Relaxed point defects in TiNi3 (P63/mmc)

Each is one defect in a periodic cell, named by the atoms that it adds and removes. Nearby atoms may have rearranged, and its site needn't be the most stable one. Unless it was free, the lattice is the bulk crystal's, which may come from another functional.

One Ti vacancy (Ni48Ti15), relaxed in r2SCAN:
63
Lattice="-2.5268 4.3765 8.2426 2.5268 -4.3765 8.2426 10.1072 0 0" pbc="T T T"
Ni 1.224 -0.703 3.093
Ni 3.826 -0.709 3.097
Ni 6.278 -0.708 3.095
Ni 8.886 -0.702 3.092
Ni 0 1.447 3.072
Ni 5.053 1.415 3.095
Ti 2.526 1.456 3.086
Ti 7.58 1.459 3.081
Ni 8.883 0.709 5.146
Ti 2.529 -1.458 5.178
Ti 7.579 -1.46 5.152
Ni 5.052 -1.412 5.16
Ni 10.11 -1.414 5.157
Ni 1.219 0.704 5.152
Ni 3.83 0.704 5.16
Ni 6.281 0.709 5.154
Ni 7.58 -2.962 7.208
Ni 2.527 -2.93 7.231
Ti 5.053 -2.921 7.217
Ti 10.107 -2.918 7.223
Ni 1.253 -0.723 7.231
Ni 3.8 -0.724 7.234
Ni 6.273 -0.708 7.214
Ni 8.889 -0.707 7.211
Ni 0.003 1.412 7.21
Ni 5.05 1.41 7.214
Ti 2.524 1.46 7.217
Ti 7.582 1.46 7.219
Ni -1.303 3.673 7.21
Ni 1.299 3.668 7.206
Ni 3.752 3.669 7.208
Ni 6.359 3.675 7.211
Ni 6.358 -3.671 9.273
Ni 8.802 -3.671 9.273
Ni 3.739 -3.631 9.273
Ni 11.423 -3.631 9.273
Ti 7.58 -1.455 9.273
Ni 5.015 -1.424 9.273
Ni 10.147 -1.422 9.273
Ni 1.251 0.677 9.273
Ni 3.801 0.678 9.273
Ni 6.269 0.701 9.273
Ni 8.893 0.701 9.273
Ti -0.004 2.916 9.273
Ti 5.057 2.915 9.273
Ni 2.526 2.965 9.273
Ni 7.58 2.975 9.273
Ni 1.253 -0.723 11.315
Ni 3.8 -0.724 11.312
Ni 6.273 -0.708 11.332
Ni 8.889 -0.707 11.335
Ni 0.003 1.412 11.336
Ni 5.05 1.41 11.332
Ti 2.524 1.46 11.329
Ti 7.582 1.46 11.327
Ti 2.529 -1.458 13.368
Ti 7.579 -1.46 13.394
Ni 5.052 -1.412 13.386
Ni 10.11 -1.414 13.389
Ni 1.219 0.704 13.394
Ni 3.83 0.704 13.386
Ni 6.281 0.709 13.392
Ni 8.883 0.709 13.4

One Ni vacancy (Ni47Ti16), relaxed in r2SCAN:
63
Lattice="-2.5268 4.3765 8.2426 2.5268 -4.3765 8.2426 10.1072 0 0" pbc="T T T"
Ti 2.527 1.493 3.038
Ni 1.231 -0.707 3.091
Ni 3.823 -0.707 3.091
Ni 6.275 -0.705 3.091
Ni 8.883 -0.707 3.091
Ni 0.017 1.422 3.079
Ni 5.036 1.426 3.071
Ti 7.581 1.459 3.089
Ni 1.236 0.712 5.141
Ni 3.819 0.722 5.129
Ni 6.272 0.719 5.138
Ni 8.884 0.709 5.149
Ti 2.528 -1.458 5.155
Ti 7.577 -1.452 5.152
Ni 5.05 -1.416 5.155
Ni 10.109 -1.412 5.152
Ni 2.544 -2.955 7.224
Ni 7.563 -2.95 7.232
Ti 10.108 -2.918 7.214
Ni 1.232 -0.713 7.217
Ni 3.832 -0.711 7.204
Ni 6.272 -0.711 7.206
Ni 8.875 -0.714 7.218
Ni 0.002 1.407 7.211
Ni 5.052 1.399 7.218
Ti 2.53 1.454 7.213
Ti 7.577 1.453 7.214
Ni -1.296 3.67 7.212
Ni 1.296 3.67 7.213
Ni 3.748 3.671 7.213
Ni 6.356 3.669 7.212
Ti 5.053 -2.884 7.265
Ni 3.738 -3.707 9.273
Ni 6.366 -3.707 9.273
Ni 8.806 -3.664 9.273
Ni 11.41 -3.665 9.273
Ti 2.597 -1.448 9.273
Ti 7.508 -1.446 9.273
Ni 10.107 -1.423 9.273
Ni 1.232 0.692 9.273
Ni 3.85 0.673 9.273
Ni 6.254 0.674 9.273
Ni 8.876 0.692 9.273
Ti -0.001 2.901 9.273
Ni 2.533 2.945 9.273
Ti 5.052 2.915 9.273
Ni 7.572 2.944 9.273
Ni 1.232 -0.713 11.329
Ni 3.832 -0.711 11.342
Ni 6.272 -0.711 11.34
Ni 8.875 -0.714 11.328
Ni 0.002 1.407 11.335
Ni 5.052 1.399 11.328
Ti 2.53 1.454 11.333
Ti 7.577 1.453 11.332
Ti 2.528 -1.458 13.391
Ti 7.577 -1.452 13.394
Ni 5.05 -1.416 13.391
Ni 10.109 -1.412 13.394
Ni 1.236 0.712 13.405
Ni 3.819 0.722 13.416
Ni 6.272 0.719 13.408
Ni 8.884 0.709 13.397
